Relaxed structures from a DFT study of an O vacancy in a stack of amorphous Al2O3 between TiN(001) electrodes with 5.2 more O per nm²

They can include metastable forms and reference structures, such as a clean host or a free molecule. Learned potentials proposed many of the starting structures, and made any amorphous part.

A periodic cell (Al68N65O113Ti65), relaxed in r2SCAN:
311
Lattice="10.79 0 0 0 10.79 0 0.1492 -0.0123 27.499" pbc="T T T"
Ti 6.342 5.899 0.011
N 0.979 0.521 0.136
N 9.316 2.157 0.135
N 6.802 3.818 0.136
Ti 8.834 4.143 0.052
N 0.183 4.608 0.107
Ti 2.331 5.013 0.131
N 4.337 5.446 0.082
N 8.499 6.36 0.079
Ti 10.644 6.849 0.091
N 7.647 10.454 0.129
N 5.162 1.312 0.152
N 2.685 2.964 0.168
N 1.843 7.155 0.243
N 5.985 7.963 0.201
Ti 8.086 8.452 0.194
N 10.129 8.834 0.166
N 3.515 9.618 0.216
N 8.884 4.223 2.139
N 9.719 0.095 2.202
Ti 0.987 0.518 2.24
N 3.082 0.909 2.212
Ti 5.159 1.334 2.224
N 7.226 1.743 2.196
Ti 9.308 2.133 2.22
N 0.595 2.567 2.174
Ti 2.701 2.954 2.241
N 4.741 3.393 2.23
Ti 6.78 3.784 2.223
Ti 0.187 4.607 2.202
N 2.258 5.049 2.201
Ti 4.345 5.446 2.243
N 6.401 5.889 2.158
Ti 8.471 6.298 2.199
N 10.555 6.73 2.183
N 3.914 7.547 2.212
Ti 5.942 7.981 2.241
N 8.06 8.397 2.173
N 1.425 9.233 2.219
N 5.573 10.049 2.209
Ti 7.642 10.498 2.237
Ti 1.863 7.162 2.266
Ti 10.155 8.857 2.261
Ti 3.498 9.65 2.256
Ti 9.716 0.093 4.333
N 1 0.498 4.333
N 5.155 1.325 4.33
Ti 7.229 1.743 4.345
N 9.302 2.156 4.324
N 2.664 2.984 4.336
N 6.809 3.816 4.331
Ti 8.886 4.237 4.304
N 0.172 4.649 4.32
Ti 2.247 5.059 4.309
Ti 6.396 5.883 4.311
N 8.472 6.307 4.319
Ti 10.547 6.722 4.299
N 5.982 7.967 4.337
Ti 8.061 8.387 4.28
Ti 1.41 9.215 4.338
N 3.491 9.626 4.343
N 7.645 10.462 4.338
Ti 3.081 0.907 4.357
Ti 0.589 2.574 4.352
Ti 4.74 3.397 4.374
N 4.323 5.472 4.353
N 1.829 7.139 4.352
Ti 3.902 7.55 4.362
N 10.133 8.805 4.352
Ti 5.569 10.045 4.352
Ti 0.99 0.476 6.436
Ti 5.153 1.305 6.426
Ti 9.315 2.137 6.433
Ti 2.648 2.984 6.431
Ti 0.158 4.675 6.422
Ti 8.493 6.345 6.423
N 10.53 6.73 6.445
Ti 6.003 7.976 6.421
Ti 3.481 9.619 6.426
Ti 7.661 10.445 6.433
N 9.717 0.079 6.462
N 3.07 0.905 6.489
N 7.232 1.734 6.477
N 0.583 2.58 6.487
N 4.73 3.398 6.498
Ti 6.815 3.823 6.45
N 8.888 4.24 6.474
N 2.233 5.064 6.483
Ti 4.306 5.483 6.471
N 6.4 5.896 6.471
Ti 1.782 7.142 6.455
N 3.904 7.552 6.497
N 8.056 8.389 6.468
Ti 10.117 8.799 6.466
N 1.404 9.209 6.474
N 5.569 10.036 6.477
N 1.026 0.5 8.492
N 5.136 1.315 8.492
N 9.313 2.161 8.477
N 2.651 2.969 8.511
N 6.82 3.805 8.501
N 4.318 5.488 8.527
N 8.45 6.342 8.498
N 1.786 7.128 8.482
N 6.004 7.968 8.507
N 10.093 8.804 8.532
N 3.486 9.616 8.5
N 7.649 10.455 8.536
Ti 4.669 3.318 8.638
Ti 8.911 4.221 8.642
N 0.142 4.683 8.561
Ti 3.919 7.598 8.649
Ti 3.062 0.871 8.687
Ti 7.243 1.688 8.671
Ti 0.608 2.565 8.667
Ti 2.153 5.104 8.734
Ti 6.471 5.946 8.68
Ti 5.547 10.038 8.737
Ti 1.41 9.186 8.805
Ti 9.77 0.102 8.88
Ti 8.006 8.448 8.868
Ti 10.437 6.769 8.977
O 7.177 1.929 10.469
O 4.844 3.593 10.508
O 8.645 4.137 10.541
O 2.49 5.178 10.511
O 6.289 5.592 10.486
O 3.922 7.315 10.526
O 1.564 8.989 10.516
O 5.5 9.953 10.546
O 9.998 0.179 10.565
O 3.111 0.924 10.612
O 0.572 2.627 10.591
Al 4.401 5.52 10.71
O 10.12 6.907 10.7
Al 6.766 3.778 10.808
O 7.875 8.537 10.796
Al 10 3.459 11.476
Al 1.959 1.912 11.615
Al 2.643 8.095 11.551
Al 4.364 0.156 11.738
Al 9.234 7.975 11.82
Al 6.823 9.646 11.923
Al 7.319 1.487 12.234
O 2.665 3.379 12.255
Al 1.907 5 12.264
Al 10.086 0.096 12.384
O 9.093 2.258 12.432
O 3.573 9.391 12.358
O 8.254 10.672 12.398
O 5.972 0.33 12.53
O 6.387 3.117 12.5
O 0.154 4.56 12.458
O 4.462 5.251 12.463
O 1.979 6.8 12.549
O 10.424 9.104 12.523
O 1.028 0.896 12.702
Al 4.493 3.325 12.655
O 4.017 1.498 12.95
O 6.034 8.568 13.217
O 8.607 7.775 13.508
Al 4.383 8.774 13.793
Al 10.405 8.343 14.134
O 10.013 0.59 14.249
Al 9.287 2.466 14.185
Al 4.84 5.657 14.172
O 8.94 4.255 14.314
Al 10.775 4.648 14.321
O 1.91 4.954 14.304
O 10.69 6.553 14.436
Al 1.962 6.851 14.424
O 3.844 7.181 14.388
O 1.454 8.62 14.432
Al 0.968 1.283 14.489
O 4.426 3.904 14.481
O 6.548 6.122 14.487
Al 7.109 7.958 14.501
O 0.163 2.854 14.62
Al 4.031 1.069 14.667
O 2.577 2.018 14.928
O 3.835 10.071 14.931
O 7.951 1.629 14.994
Al 2.823 3.721 15.249
Al 7.801 5.144 15.265
O 7.356 9.707 15.307
Al 8.781 10.734 15.339
O 9.834 9.128 15.625
Al 2.257 9.556 15.641
O 1.311 0.192 15.914
O 5.182 1.5 15.947
Al 6.723 2.303 15.981
Al 10.532 6.447 16.241
O 1.538 6.795 16.201
O 6.101 7.931 16.228
O 6.941 4 16.293
O 8.662 6.338 16.318
O 10.669 4.722 16.367
O 4.306 5.531 16.571
O 2.327 3.69 17.015
Al 6.881 9.36 16.976
O 8.84 0.139 17.207
Al 5.395 6.674 17.189
O 2.733 8.84 17.224
Al 9.767 9.327 17.372
Al 0.589 3.633 17.488
Al 1.298 0.718 17.65
O 10.767 1.972 17.571
O 6.941 1.918 17.748
O 10.537 7.543 17.746
O 3.266 0.851 17.838
Al 5.073 1.433 17.837
Al 1.747 7.4 17.793
Al 3.563 4.674 17.918
O 8.163 8.524 17.948
Al 8.187 6.74 17.97
O 5.645 10.196 18.007
O 0.472 9.945 18.085
O 4.834 3.334 18.205
Al 6.824 3.841 18.172
O 6.681 5.863 18.18
Al 4.097 9.273 18.219
Al 8.965 1.688 18.279
O 8.681 3.56 18.398
O 2.308 5.88 18.527
O 4.667 7.606 18.519
O 0.348 3.975 19.299
O 9.203 6.218 19.471
Al 10.355 7.572 19.545
O 1.445 0.775 19.566
Al 3.185 1.033 19.636
Al 9.443 4.425 19.703
O 1.328 7.796 19.681
O 5.003 1.262 19.77
O 4.256 5.271 19.836
Al 0.85 9.892 19.833
O 3.698 9.903 19.832
O 6.583 3.768 19.938
O 9.181 1.229 20.05
Al 5.221 6.885 20.123
O 9.93 9.203 20.125
O 3.026 2.793 20.198
Al 4.808 3.389 20.167
Al 2.655 6.304 20.213
Al 5.626 10.293 20.259
O 6.207 8.505 20.397
Al 1.46 3.467 20.599
O 3.695 7.471 21.093
Al 8.787 10.303 21.089
O 7.075 0.147 21.191
O 1.717 5.176 21.233
O 8.918 3.924 21.33
O 6.523 6.179 21.258
O 1.631 9.79 21.42
Al 9.628 2.104 21.646
Al 6.875 4.382 21.557
Al 3.356 9.175 21.619
O 0.546 2.635 21.85
Al 6.994 7.81 21.815
O 4.867 10.096 21.946
O 5.274 3.499 21.96
O 8.498 8.665 22.172
O 9.902 0.292 22.261
Al 5.982 0.431 22.688
Al 0.653 10.386 22.776
Al 1.709 5.111 22.967
O 2.638 3.598 23.349
O 7.28 4.607 23.29
O 4.629 1.393 23.412
O 9.065 2.447 23.39
O 1.607 0.887 23.549
O 6.369 7.708 23.485
O 0.247 8.762 23.471
O 2.99 9.405 23.459
Al 4.461 3.336 23.58
Al 9.062 4.363 23.597
Al 9.432 8.037 23.585
Al 1.116 2.622 23.689
O 0.228 4.451 23.688
O 9.106 6.308 23.655
O 2.205 6.641 23.662
O 7.299 10.679 23.779
O 4.667 5.282 23.889
Al 3.274 0.326 24.021
Al 6.293 5.929 23.992
Al 1.84 8.286 24.235
Al 8.501 1.111 24.464
Al 6.934 9.056 24.571
Al 3.423 5.998 24.868
O 8.463 8.296 25.157
O 9.704 0.244 25.425
O 4.788 3.278 25.402
O 0.734 2.815 25.497
O 9.22 4.48 25.518
Al 8.779 6.342 25.534
O 7.425 1.849 25.614
Al 0.36 4.707 25.581
O 6.944 6.057 25.61
O 3.906 7.456 25.631
O 5.73 9.71 25.618
O 3.263 0.73 25.683
O 2.195 5.066 25.705
O 10.653 6.527 25.73
O 1.574 9.068 25.731
Ti 4.89 3.343 27.128
Ti 9.853 0.091 27.2
Ti 3.263 0.886 27.404
Ti 7.343 1.719 27.351
Ti 0.77 2.474 27.355
Ti 4.031 7.585 27.425
Ti 5.7 10.002 27.363
Ti 1.57 9.25 27.458

A periodic cell (Al68N65O113Ti65), relaxed in r2SCAN:
311
Lattice="10.79 0 0 0 10.79 0 0.1492 -0.0123 27.499" pbc="T T T"
Ti 8.796 4.159 0.011
N 0.954 0.547 0.133
N 5.133 1.317 0.147
N 9.288 2.18 0.128
N 2.65 2.982 0.144
N 6.781 3.824 0.134
N 0.138 4.611 0.111
Ti 2.285 5.033 0.061
N 4.292 5.492 0.059
N 8.46 6.354 0.111
Ti 10.595 6.846 0.083
Ti 8.054 8.485 0.056
N 7.605 10.46 0.133
N 1.817 7.16 0.222
N 5.913 7.952 0.173
N 10.1 8.843 0.178
N 3.473 9.603 0.187
N 8.852 4.237 2.133
N 9.689 0.104 2.195
Ti 0.964 0.538 2.228
N 3.054 0.916 2.203
Ti 5.127 1.339 2.203
N 7.196 1.749 2.194
Ti 9.278 2.139 2.212
N 0.566 2.579 2.181
Ti 2.669 2.978 2.221
N 4.71 3.405 2.217
Ti 6.75 3.8 2.208
Ti 0.153 4.608 2.195
N 2.227 5.061 2.182
Ti 4.31 5.481 2.234
N 6.364 5.9 2.153
Ti 8.426 6.326 2.191
N 10.524 6.737 2.185
N 3.88 7.555 2.236
Ti 5.899 7.976 2.209
N 8.022 8.403 2.172
N 1.395 9.238 2.22
Ti 3.469 9.63 2.222
N 5.536 10.051 2.199
Ti 7.608 10.487 2.227
Ti 1.851 7.164 2.251
Ti 10.115 8.864 2.256
Ti 9.691 0.097 4.329
N 0.976 0.506 4.328
Ti 3.059 0.913 4.347
N 5.13 1.331 4.322
Ti 7.2 1.75 4.34
N 9.277 2.164 4.318
Ti 0.566 2.583 4.347
N 2.639 2.993 4.327
N 6.784 3.824 4.323
Ti 8.86 4.246 4.311
N 0.147 4.657 4.316
Ti 2.219 5.069 4.312
N 4.297 5.481 4.341
Ti 6.373 5.893 4.315
N 8.445 6.317 4.314
Ti 10.518 6.732 4.295
N 1.805 7.146 4.346
N 5.955 7.974 4.327
Ti 8.03 8.391 4.299
N 10.105 8.812 4.347
Ti 1.389 9.22 4.334
N 3.465 9.632 4.333
Ti 5.542 10.049 4.342
N 7.618 10.468 4.331
Ti 4.716 3.405 4.358
Ti 3.877 7.561 4.371
Ti 0.971 0.484 6.437
Ti 5.134 1.314 6.424
Ti 9.297 2.143 6.431
Ti 2.628 2.991 6.428
Ti 6.797 3.83 6.446
Ti 0.141 4.681 6.421
Ti 8.472 6.352 6.422
N 10.511 6.736 6.446
Ti 5.985 7.983 6.425
Ti 3.463 9.626 6.429
Ti 7.641 10.448 6.431
N 9.699 0.086 6.461
N 3.053 0.912 6.483
N 7.212 1.741 6.473
N 0.565 2.586 6.486
N 4.712 3.405 6.49
N 8.869 4.246 6.474
N 2.213 5.071 6.481
Ti 4.286 5.49 6.463
N 6.381 5.903 6.472
Ti 1.761 7.147 6.459
N 3.884 7.559 6.499
N 8.036 8.396 6.475
Ti 10.096 8.807 6.467
N 1.385 9.217 6.473
N 5.549 10.043 6.472
N 1.015 0.507 8.493
N 5.122 1.321 8.489
N 9.302 2.166 8.479
N 2.638 2.976 8.508
N 6.806 3.813 8.494
N 4.303 5.493 8.519
N 8.435 6.346 8.506
N 1.773 7.133 8.487
N 5.987 7.972 8.509
N 10.08 8.808 8.538
N 3.473 9.622 8.5
N 7.633 10.461 8.542
N 0.128 4.685 8.563
Ti 3.05 0.88 8.698
Ti 7.227 1.693 8.676
Ti 0.592 2.571 8.688
Ti 4.659 3.337 8.652
Ti 8.897 4.229 8.653
Ti 6.452 5.948 8.687
Ti 3.904 7.595 8.661
Ti 2.151 5.107 8.755
Ti 1.399 9.191 8.817
Ti 5.534 10.042 8.753
Ti 9.759 0.105 8.892
Ti 7.996 8.45 8.885
Ti 10.424 6.772 8.985
O 7.174 1.94 10.467
O 4.844 3.609 10.5
O 8.641 4.138 10.548
O 2.492 5.178 10.523
O 6.281 5.598 10.493
O 3.913 7.315 10.534
O 1.568 8.991 10.522
O 5.498 9.949 10.547
O 10.008 0.175 10.569
O 3.112 0.928 10.614
O 0.569 2.633 10.598
O 10.113 6.905 10.704
Al 6.76 3.784 10.831
Al 4.401 5.53 10.765
O 7.878 8.527 10.803
Al 9.997 3.466 11.503
Al 1.967 1.915 11.634
Al 2.639 8.101 11.579
Al 4.366 0.157 11.757
Al 9.236 7.966 11.85
Al 6.831 9.642 11.946
Al 7.331 1.483 12.237
O 2.676 3.383 12.26
Al 1.909 5.001 12.299
Al 10.097 0.077 12.403
O 9.09 2.258 12.447
O 3.589 9.389 12.364
O 8.264 10.67 12.373
O 5.981 0.335 12.521
O 6.384 3.111 12.504
O 0.159 4.561 12.475
O 4.474 5.247 12.511
O 10.433 9.09 12.537
O 1.978 6.798 12.555
O 1.031 0.891 12.698
Al 4.496 3.327 12.708
O 4.019 1.495 12.958
O 6.048 8.577 13.236
O 8.614 7.776 13.529
Al 4.393 8.769 13.813
Al 9.298 2.461 14.204
Al 10.42 8.344 14.172
O 10.035 0.546 14.257
O 8.953 4.251 14.321
O 1.923 4.957 14.315
Al 4.834 5.649 14.271
Al 10.781 4.649 14.36
Al 1.956 6.861 14.446
O 3.837 7.184 14.394
O 1.473 8.632 14.42
Al 0.978 1.263 14.499
O 4.425 3.88 14.506
O 6.557 6.122 14.511
O 10.71 6.552 14.453
Al 7.12 7.964 14.532
O 0.176 2.839 14.614
Al 4.038 1.06 14.685
O 2.582 2.01 14.922
O 3.847 10.07 14.93
O 8.006 1.603 15.041
Al 2.815 3.704 15.256
Al 7.823 5.15 15.281
O 7.417 9.707 15.328
Al 8.86 10.704 15.423
O 9.884 9.08 15.705
Al 2.276 9.536 15.662
O 1.341 0.182 15.91
O 5.209 1.494 15.937
Al 6.757 2.281 15.995
O 1.528 6.848 16.226
O 6.098 7.96 16.209
O 6.967 3.983 16.279
O 8.69 6.342 16.322
Al 10.545 6.461 16.285
O 10.706 4.722 16.363
O 4.37 5.549 16.523
O 2.356 3.713 17.011
Al 6.914 9.354 16.991
Al 5.47 6.673 17.187
O 2.808 8.817 17.217
O 8.906 0.11 17.271
Al 0.617 3.632 17.501
Al 9.814 9.253 17.491
O 10.814 1.962 17.564
Al 1.336 0.699 17.656
O 3.286 0.891 17.828
Al 5.091 1.44 17.832
O 6.96 1.908 17.751
Al 1.731 7.436 17.837
Al 3.608 4.698 17.887
O 10.526 7.467 17.875
Al 8.287 6.737 18.011
O 8.16 8.512 17.971
O 5.677 10.196 18.012
O 6.754 5.853 18.146
O 0.579 9.884 18.054
O 4.864 3.351 18.187
Al 6.87 3.848 18.153
Al 4.156 9.233 18.226
Al 9.024 1.677 18.289
O 8.728 3.532 18.38
O 2.375 5.907 18.512
O 4.743 7.582 18.526
O 0.378 3.958 19.306
O 9.192 6.16 19.505
O 1.476 0.741 19.56
Al 3.21 1.029 19.63
Al 9.461 4.395 19.705
O 1.434 7.847 19.675
O 5.036 1.276 19.754
O 4.318 5.273 19.839
Al 0.955 9.816 19.815
O 3.741 9.903 19.817
O 6.631 3.79 19.912
Al 10.441 7.441 19.875
O 9.234 1.236 20.06
Al 4.858 3.374 20.146
Al 5.277 6.893 20.139
O 10.011 9.217 20.089
O 3.068 2.785 20.21
Al 2.751 6.294 20.206
Al 5.664 10.313 20.247
O 6.222 8.522 20.408
Al 1.521 3.498 20.61
Al 8.864 10.336 21.044
O 3.76 7.475 21.109
O 7.126 0.158 21.19
O 1.773 5.178 21.195
O 8.939 3.896 21.338
O 6.564 6.196 21.288
O 1.7 9.807 21.437
Al 6.918 4.381 21.538
Al 3.405 9.181 21.63
Al 9.688 2.102 21.666
Al 7.025 7.845 21.817
O 0.6 2.686 21.868
O 5.356 3.444 21.93
O 4.896 10.14 21.931
O 8.546 8.685 22.043
O 9.958 0.31 22.271
Al 0.77 5.847 22.474
Al 6.049 0.424 22.681
Al 9.854 7.758 22.818
Al 0.729 10.416 22.804
O 7.292 4.615 23.287
O 9.036 2.429 23.392
O 1.696 0.967 23.517
O 4.736 1.399 23.455
O 1.983 6.643 23.491
O 6.429 7.75 23.501
O 0.328 8.814 23.507
O 3.074 9.428 23.491
Al 1.273 2.765 23.628
Al 4.563 3.324 23.557
O 2.79 3.685 23.568
Al 9.015 4.297 23.624
O 0.13 4.552 23.606
O 9.013 6.449 23.688
O 4.726 5.275 23.79
O 7.339 10.637 23.801
Al 3.336 0.364 23.999
Al 6.3 5.964 23.95
Al 2.007 8.243 24.306
Al 8.536 1.072 24.444
Al 3.124 5.577 24.379
Al 6.961 9.055 24.623
O 0.681 2.868 25.438
O 4.879 3.315 25.419
O 3.553 7.267 25.383
O 9.718 0.248 25.463
O 9.179 4.521 25.514
Al 0.293 4.755 25.502
Al 8.745 6.485 25.486
O 7.443 1.815 25.604
O 6.902 6.031 25.606
O 8.228 8.296 25.614
O 5.654 9.692 25.596
O 3.266 0.763 25.677
O 2.081 5.076 25.714
O 10.608 6.553 25.75
O 1.569 9.124 25.739
Ti 4.877 3.369 27.126
Ti 3.915 7.517 27.119
Ti 9.842 0.104 27.219
Ti 7.314 1.713 27.328
Ti 0.732 2.512 27.271
Ti 5.626 9.977 27.337
Ti 3.225 0.913 27.383
Ti 1.536 9.267 27.446
Ti 6.458 5.928 27.452

A periodic cell (Al68N65O113Ti65), relaxed in r2SCAN:
311
Lattice="10.79 0 0 0 10.79 0 0.1492 -0.0123 27.499" pbc="T T T"
Ti 8.819 4.155 0.006
N 0.969 0.535 0.133
N 5.148 1.312 0.147
N 9.306 2.173 0.128
N 2.665 2.975 0.145
N 6.801 3.817 0.134
N 0.165 4.607 0.105
Ti 2.308 5.024 0.067
N 4.321 5.46 0.094
N 8.479 6.345 0.114
Ti 10.615 6.841 0.082
Ti 8.062 8.474 0.061
N 7.625 10.455 0.138
N 1.833 7.151 0.232
N 5.939 7.948 0.187
N 10.117 8.835 0.18
N 3.491 9.607 0.197
N 8.872 4.23 2.134
N 9.705 0.097 2.198
Ti 0.977 0.531 2.227
N 3.07 0.911 2.206
Ti 5.144 1.337 2.206
N 7.214 1.743 2.196
Ti 9.296 2.133 2.212
N 0.582 2.572 2.183
Ti 2.684 2.968 2.224
N 4.728 3.396 2.226
Ti 6.771 3.792 2.213
Ti 0.171 4.602 2.197
N 2.245 5.053 2.184
Ti 4.33 5.462 2.239
N 6.385 5.891 2.16
Ti 8.446 6.317 2.196
N 10.541 6.73 2.186
N 3.899 7.547 2.227
Ti 5.923 7.971 2.219
N 8.04 8.396 2.176
N 1.411 9.232 2.219
Ti 3.486 9.633 2.232
N 5.554 10.046 2.205
Ti 7.626 10.483 2.23
Ti 1.864 7.156 2.254
Ti 10.13 8.857 2.256
Ti 9.706 0.092 4.332
N 0.99 0.5 4.329
N 5.145 1.326 4.325
Ti 7.217 1.744 4.343
N 9.293 2.158 4.319
Ti 0.58 2.576 4.349
N 2.653 2.987 4.329
N 6.8 3.817 4.327
Ti 8.877 4.239 4.313
N 0.162 4.65 4.318
Ti 2.233 5.062 4.315
N 4.312 5.474 4.346
Ti 6.389 5.886 4.32
N 8.461 6.311 4.316
Ti 10.533 6.725 4.297
N 1.82 7.14 4.348
N 5.971 7.968 4.332
Ti 8.046 8.386 4.303
N 10.12 8.806 4.349
Ti 1.403 9.214 4.335
N 3.48 9.626 4.336
Ti 5.557 10.044 4.345
N 7.633 10.462 4.334
Ti 3.073 0.908 4.351
Ti 4.731 3.398 4.364
Ti 3.892 7.554 4.369
Ti 0.983 0.478 6.438
Ti 5.147 1.308 6.426
Ti 9.309 2.138 6.433
Ti 2.64 2.986 6.43
Ti 6.809 3.824 6.449
Ti 0.154 4.676 6.422
Ti 8.485 6.347 6.424
N 10.524 6.731 6.447
Ti 5.997 7.978 6.426
Ti 3.475 9.62 6.428
Ti 7.655 10.443 6.433
N 9.711 0.08 6.463
N 3.065 0.907 6.486
N 7.225 1.736 6.476
N 0.577 2.581 6.488
N 4.724 3.399 6.494
N 8.882 4.24 6.476
N 2.225 5.065 6.483
Ti 4.299 5.485 6.466
N 6.394 5.898 6.476
Ti 1.774 7.143 6.459
N 3.896 7.553 6.499
N 8.049 8.39 6.479
Ti 10.109 8.801 6.468
N 1.398 9.211 6.473
N 5.562 10.038 6.475
N 1.025 0.502 8.494
N 5.133 1.317 8.491
N 9.313 2.162 8.48
N 2.648 2.971 8.509
N 6.817 3.808 8.496
N 4.314 5.489 8.524
N 8.446 6.342 8.508
N 1.784 7.129 8.487
N 5.998 7.968 8.511
N 10.091 8.803 8.539
N 3.483 9.617 8.501
N 7.644 10.457 8.543
N 0.138 4.681 8.563
Ti 3.059 0.875 8.697
Ti 7.239 1.688 8.678
Ti 0.602 2.566 8.688
Ti 4.669 3.329 8.651
Ti 8.907 4.225 8.653
Ti 6.463 5.944 8.687
Ti 3.915 7.592 8.662
Ti 2.159 5.103 8.752
Ti 1.408 9.186 8.816
Ti 5.544 10.037 8.752
Ti 9.769 0.101 8.892
Ti 8.006 8.446 8.882
Ti 10.433 6.769 8.987
O 7.18 1.936 10.469
O 4.85 3.602 10.501
O 8.648 4.135 10.547
O 2.495 5.176 10.521
O 6.289 5.593 10.493
O 3.92 7.313 10.534
O 1.572 8.987 10.521
O 5.503 9.946 10.547
O 10.012 0.174 10.569
O 3.117 0.924 10.613
O 0.576 2.63 10.597
O 10.12 6.903 10.705
Al 6.767 3.78 10.83
Al 4.405 5.524 10.753
O 7.881 8.525 10.8
Al 10.003 3.462 11.501
Al 1.973 1.912 11.633
Al 2.643 8.098 11.576
Al 4.368 0.154 11.755
Al 9.239 7.965 11.845
Al 6.833 9.64 11.942
Al 7.333 1.481 12.239
O 2.679 3.383 12.257
Al 1.911 4.999 12.296
Al 10.098 0.079 12.402
O 9.092 2.257 12.444
O 3.589 9.388 12.362
O 8.265 10.668 12.374
O 5.982 0.333 12.521
O 6.387 3.11 12.504
O 0.161 4.56 12.474
O 4.476 5.247 12.499
O 10.433 9.09 12.534
O 1.979 6.796 12.553
O 1.033 0.892 12.699
Al 4.498 3.325 12.701
O 4.018 1.493 12.956
O 6.045 8.574 13.23
O 8.612 7.775 13.522
Al 4.392 8.77 13.812
Al 9.293 2.463 14.201
Al 4.835 5.651 14.248
Al 10.417 8.342 14.167
O 10.031 0.552 14.254
O 8.948 4.253 14.318
O 1.923 4.957 14.316
Al 10.78 4.65 14.358
O 10.704 6.551 14.45
Al 1.954 6.86 14.444
O 3.837 7.183 14.39
O 1.47 8.631 14.417
Al 0.977 1.273 14.494
O 4.428 3.887 14.5
O 6.555 6.122 14.503
Al 7.117 7.962 14.525
O 0.17 2.844 14.612
Al 4.03 1.064 14.683
O 2.58 2.023 14.92
O 3.842 10.072 14.927
O 7.992 1.605 15.026
Al 2.824 3.716 15.266
Al 7.817 5.149 15.278
O 7.406 9.705 15.319
Al 8.848 10.706 15.409
O 9.874 9.081 15.694
Al 2.268 9.543 15.655
O 1.337 0.191 15.9
O 5.201 1.496 15.934
Al 6.748 2.284 15.987
O 1.52 6.848 16.221
O 6.086 7.959 16.201
O 6.957 3.986 16.275
O 8.68 6.344 16.32
Al 10.536 6.462 16.281
O 10.7 4.724 16.364
O 4.346 5.543 16.53
O 2.347 3.711 17.018
Al 6.898 9.356 16.981
Al 5.446 6.675 17.178
O 2.795 8.822 17.209
O 8.893 0.115 17.255
Al 0.61 3.639 17.51
Al 9.799 9.261 17.477
Al 1.321 0.708 17.645
O 10.799 1.971 17.56
O 6.956 1.91 17.744
O 3.275 0.892 17.821
Al 5.082 1.443 17.828
Al 1.726 7.438 17.828
Al 3.595 4.697 17.903
O 10.517 7.474 17.867
Al 8.264 6.74 18.003
O 8.146 8.517 17.961
O 0.566 9.892 18.035
O 5.66 10.199 18
O 6.732 5.858 18.141
O 4.857 3.346 18.184
Al 6.854 3.852 18.151
Al 4.14 9.241 18.221
Al 9 1.686 18.273
O 8.714 3.546 18.373
O 2.348 5.907 18.514
O 4.718 7.585 18.516
O 0.371 3.969 19.317
O 1.461 0.742 19.548
O 9.177 6.17 19.497
Al 3.192 1.039 19.62
Al 9.45 4.404 19.7
O 1.42 7.859 19.662
O 5.018 1.275 19.751
O 4.298 5.273 19.823
Al 10.426 7.455 19.838
Al 0.941 9.819 19.793
O 3.72 9.908 19.814
O 6.613 3.792 19.909
O 9.196 1.24 20.038
Al 4.844 3.369 20.149
Al 5.257 6.893 20.126
O 9.994 9.228 20.069
O 3.05 2.793 20.196
Al 2.732 6.297 20.201
Al 5.639 10.312 20.249
O 6.197 8.521 20.395
Al 1.511 3.506 20.635
Al 8.826 10.338 21.014
O 3.738 7.477 21.103
O 7.098 0.155 21.186
O 1.771 5.192 21.216
O 8.911 3.899 21.326
O 6.537 6.195 21.279
O 1.667 9.81 21.424
Al 6.9 4.382 21.538
Al 9.639 2.117 21.646
Al 3.381 9.185 21.621
Al 6.988 7.843 21.811
O 0.556 2.672 21.85
O 5.342 3.45 21.929
O 4.881 10.119 21.933
O 8.52 8.668 22.006
O 9.891 0.328 22.248
Al 0.82 5.85 22.531
Al 6.03 0.406 22.69
Al 0.662 10.46 22.742
Al 9.824 7.727 22.764
O 7.282 4.622 23.286
O 9.028 2.442 23.393
O 1.63 0.938 23.525
O 4.722 1.378 23.451
Al 4.508 3.322 23.543
O 2.767 3.536 23.471
O 6.426 7.74 23.506
O 0.234 8.868 23.467
O 3.032 9.44 23.477
Al 1.24 2.739 23.612
Al 9.011 4.311 23.631
O 0.142 4.552 23.612
O 1.998 6.717 23.561
O 9.018 6.435 23.686
O 4.691 5.281 23.789
O 7.34 10.626 23.794
Al 3.295 0.383 23.986
Al 6.284 5.952 23.963
Al 1.823 8.364 24.21
Al 8.533 1.07 24.434
Al 3.222 5.823 24.526
Al 6.968 9.046 24.627
O 0.689 2.868 25.442
O 4.876 3.315 25.409
O 9.72 0.247 25.457
O 9.194 4.521 25.518
Al 0.331 4.754 25.498
Al 8.758 6.479 25.487
O 3.772 7.261 25.499
O 7.45 1.807 25.606
O 6.912 6.018 25.611
O 8.236 8.285 25.616
O 5.682 9.706 25.608
O 3.252 0.755 25.672
O 2.132 5.081 25.697
O 10.625 6.549 25.746
O 1.571 9.084 25.743
Ti 4.89 3.359 27.115
Ti 9.858 0.095 27.211
Ti 3.986 7.525 27.234
Ti 7.334 1.712 27.33
Ti 0.749 2.508 27.267
Ti 5.652 9.988 27.343
Ti 3.237 0.901 27.379
Ti 6.484 5.902 27.458
Ti 1.562 9.25 27.455
